Relaxed point defects in Mg3SbN (Pm-3m)

Each is one defect in a periodic cell, named by the atoms that it adds and removes. Nearby atoms may have rearranged, and its site needn't be the most stable one. Unless it was free, the lattice is the bulk crystal's, which may come from another functional.

One interstitial H atom (HMg30N10Sb10, charge +1), loosely relaxed in r2SCAN+rVV10:
51
Lattice="-8.6684 0 -4.3342 0 -8.6684 -4.3342 -4.3342 0 8.6684" pbc="T T T"
Sb -8.66 -8.663 -8.642
N -6.461 -6.546 -6.464
Mg -8.843 -6.606 -6.403
Sb -4.366 -8.653 -4.357
Mg -6.499 -6.496 -4.279
Mg -2.179 -6.511 -4.325
Sb -8.645 -4.356 -4.345
Sb -4.328 -4.33 -4.323
Mg -6.501 -2.122 -4.313
N -10.825 -6.518 -2.221
Mg -8.654 -6.509 -2.213
Mg -4.364 -6.501 -2.157
N -2.243 -6.524 -2.152
Mg -2.176 -4.34 -2.153
Mg -8.685 -2.184 -2.16
N -6.518 -2.199 -2.158
Mg -4.339 -2.179 -2.154
N -2.169 -2.173 -2.156
Mg -6.516 -0.07 -2.156
N -6.508 -6.507 -2.15
Mg -6.512 -4.34 -2.15
Mg -10.738 -6.599 -0.149
Mg -6.5 -6.503 0.009
Mg -2.245 -6.507 -0.001
Sb -8.694 -4.345 0.025
Sb -4.344 -4.334 0.009
Mg -10.837 -2.178 0
Mg -6.5 -2.191 0.012
Mg -2.17 -2.183 -0.004
Sb -8.647 -0.003 -0.008
H -11.402 -5.952 1.61
Mg -10.837 -0.006 2.108
Mg -8.605 -6.5 2.158
N -6.479 -6.501 2.177
Mg -4.335 -6.504 2.178
Mg -6.497 -4.341 2.176
Mg -2.17 -4.347 2.159
N -6.49 -2.183 2.191
Mg -4.34 -2.199 2.174
N -2.183 -2.182 2.16
N -10.82 -2.115 2.181
Mg -8.644 -2.121 2.184
Mg -6.481 -0.009 2.188
Mg -2.239 -0.03 2.172
Mg -10.736 -4.181 2.26
Sb -8.666 -0.005 4.342
Sb -4.35 -0.027 4.339
Sb -4.29 -4.397 4.397
Mg -6.491 -2.176 4.356
Mg -4.333 -2.168 6.51
Mg -6.495 -0.004 6.507

One interstitial H atom (HMg30N10Sb10, charge -1), relaxed in r2SCAN+rVV10:
51
Lattice="-8.6684 0 -4.3342 0 -8.6684 -4.3342 -4.3342 0 8.6684" pbc="T T T"
H -8.659 -8.659 -6.507
Mg -6.584 -8.662 -6.479
Mg -8.661 -6.602 -6.504
N -6.54 -6.527 -6.493
Sb -4.329 -8.658 -4.34
Mg -6.526 -6.513 -4.308
Sb -8.663 -4.324 -4.34
Sb -4.346 -4.345 -4.33
Sb -8.647 -8.666 -4.049
Mg -10.829 -8.659 -2.173
Mg -2.072 -8.655 -2.201
N -10.826 -6.457 -2.173
Mg -4.312 -6.522 -2.176
N -2.119 -6.516 -2.185
Mg -10.797 -4.299 -2.179
Mg -6.519 -4.308 -2.163
Mg -2.138 -4.341 -2.183
N -6.538 -2.133 -2.16
Mg -4.345 -2.128 -2.169
Mg -8.664 -2.047 -2.176
Mg -6.496 -8.66 -2.114
Mg -8.664 -6.497 -2.116
N -6.485 -6.467 -2.147
Sb -4.312 -8.654 -0.077
Mg -10.867 -6.508 -0.015
Mg -6.496 -6.467 -0.005
Mg -2.117 -6.503 0.002
Sb -8.678 -4.326 0.015
Sb -4.308 -4.304 -0.016
Mg -10.792 -2.139 0.002
Mg -6.523 -2.136 0.024
Mg -2.131 -2.135 -0.037
Sb -8.679 -8.663 0.066
Mg -6.495 -8.661 2.102
N -6.508 -6.472 2.136
Mg -4.322 -6.492 2.104
N -2.116 -2.12 2.147
Mg -8.686 -6.527 2.168
Mg -10.862 -4.347 2.167
Mg -6.495 -4.326 2.161
N -10.833 -2.19 2.161
Mg -8.669 -2.157 2.217
N -6.483 -2.18 2.187
Mg -4.305 -2.122 2.155
Sb -4.343 -8.652 4.035
Mg -6.467 -6.514 4.298
Sb -4.312 -4.321 4.309
Mg -6.495 -2.183 4.328
Mg -10.872 -2.146 4.321
Mg -4.326 -2.153 6.438
N -6.505 -2.183 6.47

One interstitial H atom (HMg60N20Sb20, atomic moments summing to 0.4 μB), relaxed in r2SCAN+rVV10:
101
Lattice="4.3342 8.6684 8.6684 8.6684 -4.3342 8.6684 4.3342 8.6684 -8.6684" pbc="T T T"
H 4.334 8.669 -6.501
Mg 6.494 6.506 -4.32
Mg 6.495 10.83 -4.321
Mg 2.167 4.334 -2.167
Mg 6.503 4.332 -2.164
N 6.503 6.495 -2.152
Mg 8.668 6.502 -2.167
N 6.508 10.839 -2.152
Mg 8.671 10.838 -2.165
Mg 6.501 13.003 -2.167
Mg 4.332 6.498 -2.124
Mg 6.505 8.667 -2.125
Mg 2.163 2.158 -0.015
Mg 6.501 2.167 0.002
Sb 4.327 4.327 0.004
Sb 8.675 4.33 -0.003
Mg 6.511 6.491 0.01
Mg 10.842 6.497 -0.013
Sb 4.335 8.669 0.015
Sb 8.677 8.662 0.004
Mg 6.512 10.845 0.01
Sb 8.671 13.007 -0.003
Mg 2.156 0.001 2.165
N 2.147 2.146 2.166
Mg 4.329 2.159 2.167
N 6.501 2.167 2.167
Mg 8.674 2.176 2.168
N 10.856 2.188 2.169
Mg 6.498 4.329 2.167
Mg 10.845 4.333 2.169
Mg 4.33 6.509 2.167
N 6.505 6.494 2.166
Mg 8.675 6.491 2.167
N 10.855 6.48 2.168
Mg 13.002 6.493 2.168
Mg 6.492 8.665 2.166
Mg 10.846 8.662 2.167
N 6.51 10.839 2.166
Mg 8.674 10.832 2.166
N 10.835 10.836 2.167
Mg 6.512 13.01 2.167
Mg 10.825 13.009 2.168
Mg 8.668 15.178 2.167
N 10.815 15.191 2.167
Sb 4.328 0.004 4.337
Sb 8.674 0.006 4.33
Mg 6.501 2.167 4.332
Mg 10.84 2.176 4.35
Sb 4.327 4.33 4.328
Sb 8.672 4.331 4.338
Mg 6.51 6.492 4.323
Mg 10.841 6.494 4.349
Sb 4.334 8.669 4.321
Sb 8.674 8.662 4.329
Sb 13 8.665 4.336
Mg 6.512 10.845 4.322
Mg 10.835 10.835 4.333
Sb 8.673 13.01 4.335
Sb 12.996 13.008 4.331
Sb 13.001 4.334 4.472
N 6.499 -2.161 6.486
Mg 8.671 -2.164 6.459
Mg 6.498 0.002 6.498
N 6.501 2.167 6.501
Mg 8.666 2.165 6.505
N 10.828 2.165 6.519
Mg 6.504 4.332 6.498
Mg 10.831 4.336 6.544
Mg 4.333 6.498 6.46
N 6.504 6.495 6.484
Mg 8.668 6.502 6.501
N 10.832 6.508 6.518
Mg 13.003 6.506 6.544
Mg 6.504 8.667 6.46
Mg 10.833 8.671 6.505
N 6.508 10.838 6.483
Mg 8.671 10.838 6.498
N 10.835 10.836 6.502
Mg 13 10.833 6.499
N 15.163 10.833 6.485
Mg 15.167 13.004 6.46
Sb 8.664 -0.008 8.667
Mg 6.501 2.168 8.67
Mg 10.824 2.158 8.68
Sb 8.658 4.343 8.674
Mg 6.495 6.51 8.653
Mg 10.827 6.511 8.68
Sb 8.666 8.673 8.665
Sb 13.01 8.676 8.675
Mg 15.175 10.841 8.655
Mg 10.824 -0.007 10.836
Mg 8.663 2.171 10.836
N 10.826 2.164 10.837
Mg 10.844 4.338 10.837
Mg 8.661 6.512 10.836
N 10.831 6.51 10.836
Mg 13.006 6.494 10.836
Mg 10.839 8.674 10.836
Mg 10.825 2.158 12.993
Mg 10.826 6.511 12.993
Sb 13.001 4.336 17.2
